Relaxed structures from a DFT study of C2H4 adsorbed on Rh(111) precovered with 4.0 C per nm²

They can include metastable forms and reference structures, such as a clean host or a free molecule. Learned potentials proposed many of the starting structures, and made any amorphous part.

A slab (C6H4Rh64), relaxed in rev-vdW-DF2 with the first 32 atoms held:
74
Lattice="10.7803 0 0 -5.3901 9.336 0 0 0 22.5" pbc="T T F"
Rh 0 1.556 6
Rh 2.695 1.556 6
Rh 5.39 1.556 6
Rh 8.085 1.556 6
Rh -1.347 3.89 6
Rh 1.347 3.89 6
Rh 4.043 3.89 6
Rh 6.738 3.89 6
Rh -2.695 6.224 6
Rh 0 6.224 6
Rh 2.695 6.224 6
Rh 5.39 6.224 6
Rh -4.043 8.558 6
Rh -1.348 8.558 6
Rh 1.348 8.558 6
Rh 4.043 8.558 6
Rh 1.347 0.778 8.2
Rh 4.043 0.778 8.2
Rh 6.738 0.778 8.2
Rh 9.433 0.778 8.2
Rh 0 3.112 8.2
Rh 2.695 3.112 8.2
Rh 5.39 3.112 8.2
Rh 8.085 3.112 8.2
Rh -1.347 5.446 8.2
Rh 1.347 5.446 8.2
Rh 4.043 5.446 8.2
Rh 6.738 5.446 8.2
Rh -2.695 7.78 8.2
Rh 0 7.78 8.2
Rh 2.695 7.78 8.2
Rh 5.39 7.78 8.2
Rh 8.082 0.001 10.343
Rh 4.035 2.336 10.348
Rh -2.7 4.674 10.347
Rh 0.004 0.002 10.386
Rh 5.378 0.012 10.372
Rh 1.348 2.337 10.36
Rh 6.738 2.335 10.38
Rh 9.435 2.322 10.375
Rh -0.008 4.672 10.363
Rh 2.693 4.665 10.366
Rh 5.399 4.673 10.376
Rh -4.048 7.01 10.384
Rh -1.352 6.999 10.364
Rh 1.348 7.008 10.369
Rh 4.036 7.005 10.361
Rh -2.7 9.327 10.393
Rh 0.029 1.587 12.538
Rh 5.348 6.251 12.535
Rh -1.354 8.521 12.542
Rh 2.638 1.528 12.588
Rh 5.407 1.54 12.6
Rh 8.095 1.584 12.602
Rh -1.314 3.849 12.594
Rh 6.7 3.887 12.603
Rh 4.059 3.954 12.606
Rh -2.701 6.305 12.591
Rh 4.097 8.525 12.584
Rh 1.277 8.555 12.605
Rh 1.318 3.864 12.654
Rh 2.734 6.227 12.658
Rh -0.028 6.268 12.661
Rh -4.057 8.567 12.825
C 4.027 2.347 13.592
C -2.684 4.686 13.581
C 2.697 9.313 13.589
C 1.339 5.455 13.682
C -4.124 7.877 14.892
C -4.187 9.285 14.885
H 0.246 0.45 15.061
H 2.087 0.534 15.148
H 5.75 7.291 15.073
H -3.19 7.375 15.154

A slab (C6H4Rh64), relaxed in rev-vdW-DF2 with the first 32 atoms held:
74
Lattice="10.7803 0 0 -5.3901 9.336 0 0 0 22.5" pbc="T T F"
Rh 0 1.556 6
Rh 2.695 1.556 6
Rh 5.39 1.556 6
Rh 8.085 1.556 6
Rh -1.347 3.89 6
Rh 1.347 3.89 6
Rh 4.043 3.89 6
Rh 6.738 3.89 6
Rh -2.695 6.224 6
Rh 0 6.224 6
Rh 2.695 6.224 6
Rh 5.39 6.224 6
Rh -4.043 8.558 6
Rh -1.348 8.558 6
Rh 1.348 8.558 6
Rh 4.043 8.558 6
Rh 1.347 0.778 8.2
Rh 4.043 0.778 8.2
Rh 6.738 0.778 8.2
Rh 9.433 0.778 8.2
Rh 0 3.112 8.2
Rh 2.695 3.112 8.2
Rh 5.39 3.112 8.2
Rh 8.085 3.112 8.2
Rh -1.347 5.446 8.2
Rh 1.347 5.446 8.2
Rh 4.043 5.446 8.2
Rh 6.738 5.446 8.2
Rh -2.695 7.78 8.2
Rh 0 7.78 8.2
Rh 2.695 7.78 8.2
Rh 5.39 7.78 8.2
Rh 0.002 0.002 10.379
Rh 1.351 2.332 10.354
Rh 4.043 2.332 10.35
Rh 6.735 2.333 10.381
Rh 9.427 2.325 10.373
Rh -0.001 4.674 10.363
Rh 2.687 4.667 10.372
Rh 5.396 4.673 10.38
Rh 8.077 4.673 10.352
Rh -1.347 7.004 10.366
Rh 1.344 7.016 10.359
Rh 4.028 7.013 10.366
Rh 6.724 7.009 10.387
Rh -2.695 9.322 10.387
Rh -0.004 9.335 10.401
Rh 2.683 9.332 10.355
Rh 0.034 1.578 12.532
Rh 1.326 3.868 12.52
Rh 5.356 6.249 12.547
Rh -1.383 8.544 12.529
Rh 2.64 1.521 12.588
Rh 5.406 1.546 12.609
Rh 8.097 1.61 12.598
Rh -1.283 3.849 12.602
Rh 6.699 3.891 12.612
Rh 4.041 3.957 12.617
Rh -0.064 6.181 12.591
Rh 2.735 6.178 12.602
Rh -2.715 6.31 12.599
Rh 4.117 8.549 12.585
Rh 1.32 8.56 12.739
Rh -4.053 8.567 12.842
C 8.214 0.077 13.639
C 4.015 2.338 13.601
C -2.674 4.691 13.576
C 1.314 6.827 13.646
C -4.132 7.88 14.907
C -4.167 9.288 14.9
H 0.275 0.472 15.075
H 5.73 7.312 15.086
H 2.118 0.521 15.161
H -3.208 7.359 15.168

A slab (C6H4Rh64), relaxed in rev-vdW-DF2 with the first 32 atoms held:
74
Lattice="10.7803 0 0 -5.3901 9.336 0 0 0 22.5" pbc="T T F"
Rh 0 1.556 6
Rh 2.695 1.556 6
Rh 5.39 1.556 6
Rh 8.085 1.556 6
Rh -1.347 3.89 6
Rh 1.347 3.89 6
Rh 4.043 3.89 6
Rh 6.738 3.89 6
Rh -2.695 6.224 6
Rh 0 6.224 6
Rh 2.695 6.224 6
Rh 5.39 6.224 6
Rh -4.043 8.558 6
Rh -1.348 8.558 6
Rh 1.348 8.558 6
Rh 4.043 8.558 6
Rh 1.347 0.778 8.2
Rh 4.043 0.778 8.2
Rh 6.738 0.778 8.2
Rh 9.433 0.778 8.2
Rh 0 3.112 8.2
Rh 2.695 3.112 8.2
Rh 5.39 3.112 8.2
Rh 8.085 3.112 8.2
Rh -1.347 5.446 8.2
Rh 1.347 5.446 8.2
Rh 4.043 5.446 8.2
Rh 6.738 5.446 8.2
Rh -2.695 7.78 8.2
Rh 0 7.78 8.2
Rh 2.695 7.78 8.2
Rh 5.39 7.78 8.2
Rh -4.042 7.008 10.344
Rh 1.336 7.007 10.344
Rh 0.01 0 10.367
Rh -1.351 2.348 10.379
Rh 1.347 2.332 10.35
Rh 4.036 2.34 10.379
Rh 6.726 2.332 10.355
Rh -2.695 4.669 10.369
Rh 0.002 4.672 10.368
Rh 2.691 4.664 10.364
Rh 5.394 4.665 10.362
Rh -1.351 7.036 10.412
Rh 4.037 7.016 10.372
Rh -2.687 9.325 10.4
Rh 0.003 9.331 10.39
Rh 2.69 9.333 10.365
Rh -1.353 3.927 12.531
Rh 4.033 3.924 12.526
Rh 4.036 8.595 12.526
Rh -0.058 1.529 12.617
Rh 2.725 1.53 12.613
Rh 5.342 1.54 12.607
Rh 8.134 1.526 12.611
Rh 1.34 3.934 12.6
Rh 6.734 3.942 12.598
Rh -2.659 6.196 12.598
Rh -0.056 6.189 12.606
Rh 2.737 6.188 12.606
Rh 5.314 6.188 12.594
Rh -4.061 8.594 12.592
Rh 1.36 8.586 12.584
Rh -1.35 8.614 12.861
C 1.34 2.345 13.608
C 6.746 2.354 13.593
C 1.347 6.991 13.6
C 6.697 6.985 13.581
C -0.792 9.318 14.907
C -1.637 8.202 14.98
H 4.197 0.976 15.118
H 0.282 9.202 15.066
H -1.223 7.211 15.185
H -2.689 8.332 15.235

A slab (C6H4Rh64), relaxed in rev-vdW-DF2 with the first 32 atoms held:
74
Lattice="10.7803 0 0 -5.3901 9.336 0 0 0 22.5" pbc="T T F"
Rh 0 1.556 6
Rh 2.695 1.556 6
Rh 5.39 1.556 6
Rh 8.085 1.556 6
Rh -1.347 3.89 6
Rh 1.347 3.89 6
Rh 4.043 3.89 6
Rh 6.738 3.89 6
Rh -2.695 6.224 6
Rh 0 6.224 6
Rh 2.695 6.224 6
Rh 5.39 6.224 6
Rh -4.043 8.558 6
Rh -1.348 8.558 6
Rh 1.348 8.558 6
Rh 4.043 8.558 6
Rh 1.347 0.778 8.2
Rh 4.043 0.778 8.2
Rh 6.738 0.778 8.2
Rh 9.433 0.778 8.2
Rh 0 3.112 8.2
Rh 2.695 3.112 8.2
Rh 5.39 3.112 8.2
Rh 8.085 3.112 8.2
Rh -1.347 5.446 8.2
Rh 1.347 5.446 8.2
Rh 4.043 5.446 8.2
Rh 6.738 5.446 8.2
Rh -2.695 7.78 8.2
Rh 0 7.78 8.2
Rh 2.695 7.78 8.2
Rh 5.39 7.78 8.2
Rh 1.344 2.34 10.345
Rh 0.005 0.001 10.369
Rh 5.377 0.008 10.379
Rh -1.356 2.35 10.373
Rh 4.046 2.342 10.389
Rh 6.732 2.326 10.385
Rh -2.698 4.679 10.356
Rh 0.003 4.672 10.38
Rh 2.699 4.658 10.381
Rh 5.406 4.674 10.367
Rh -4.039 7 10.357
Rh -1.354 7.003 10.405
Rh 1.336 7.004 10.351
Rh 4.038 7.01 10.369
Rh -2.694 9.332 10.362
Rh 2.688 9.332 10.358
Rh 8.073 1.514 12.534
Rh 4.067 3.912 12.55
Rh -1.355 8.594 12.521
Rh 4.019 8.593 12.523
Rh -0.084 1.526 12.614
Rh 2.759 1.535 12.592
Rh 6.691 3.83 12.583
Rh -1.311 3.862 12.599
Rh 1.359 3.914 12.611
Rh -0.032 6.216 12.611
Rh 2.737 6.19 12.608
Rh 5.311 6.218 12.601
Rh -4.057 8.636 12.593
Rh 1.339 8.639 12.592
Rh -2.698 6.248 12.731
Rh 5.37 1.557 12.841
C 1.347 2.298 13.591
C 8.082 4.522 13.639
C 1.358 7.035 13.591
C 6.584 7.119 13.647
C 5.255 0.865 14.901
C 5.272 2.274 14.897
H 4.317 0.329 15.078
H 4.344 2.829 15.071
H 6.158 0.311 15.167
H 6.186 2.808 15.164

A slab (C4Rh64), relaxed in rev-vdW-DF2 with the first 32 atoms held:
68
Lattice="10.7803 0 0 -5.3901 9.336 0 0 0 22.5" pbc="T T F"
Rh 0 1.556 6
Rh 2.695 1.556 6
Rh 5.39 1.556 6
Rh 8.085 1.556 6
Rh -1.347 3.89 6
Rh 1.347 3.89 6
Rh 4.043 3.89 6
Rh 6.738 3.89 6
Rh -2.695 6.224 6
Rh 0 6.224 6
Rh 2.695 6.224 6
Rh 5.39 6.224 6
Rh -4.043 8.558 6
Rh -1.348 8.558 6
Rh 1.348 8.558 6
Rh 4.043 8.558 6
Rh 1.347 0.778 8.2
Rh 4.043 0.778 8.2
Rh 6.738 0.778 8.2
Rh 9.433 0.778 8.2
Rh 0 3.112 8.2
Rh 2.695 3.112 8.2
Rh 5.39 3.112 8.2
Rh 8.085 3.112 8.2
Rh -1.347 5.446 8.2
Rh 1.347 5.446 8.2
Rh 4.043 5.446 8.2
Rh 6.738 5.446 8.2
Rh -2.695 7.78 8.2
Rh 0 7.78 8.2
Rh 2.695 7.78 8.2
Rh 5.39 7.78 8.2
Rh 8.078 0.001 10.348
Rh 4.04 2.339 10.347
Rh 8.082 4.668 10.349
Rh 2.702 0.005 10.371
Rh 5.386 0.011 10.372
Rh 10.771 0.005 10.366
Rh 1.348 2.341 10.365
Rh 6.738 2.335 10.383
Rh 9.427 2.329 10.374
Rh -0.007 4.67 10.367
Rh 2.692 4.665 10.369
Rh 5.395 4.664 10.377
Rh -1.348 6.998 10.367
Rh 1.348 7.006 10.372
Rh 4.034 7.001 10.367
Rh 6.733 6.997 10.366
Rh 0.033 1.571 12.542
Rh 5.357 6.253 12.546
Rh -1.368 8.526 12.545
Rh 2.624 1.519 12.608
Rh 5.401 1.538 12.601
Rh 8.095 1.585 12.602
Rh -1.317 3.849 12.603
Rh 4.056 3.949 12.607
Rh 6.699 3.89 12.605
Rh -2.712 6.314 12.605
Rh 4.113 8.522 12.603
Rh -4.049 8.567 12.55
Rh 1.279 8.553 12.606
Rh 1.316 3.85 12.658
Rh 2.741 6.229 12.66
Rh -0.038 6.273 12.663
C 4.02 2.343 13.595
C -2.688 4.691 13.584
C 2.698 9.315 13.584
C 1.337 5.452 13.662
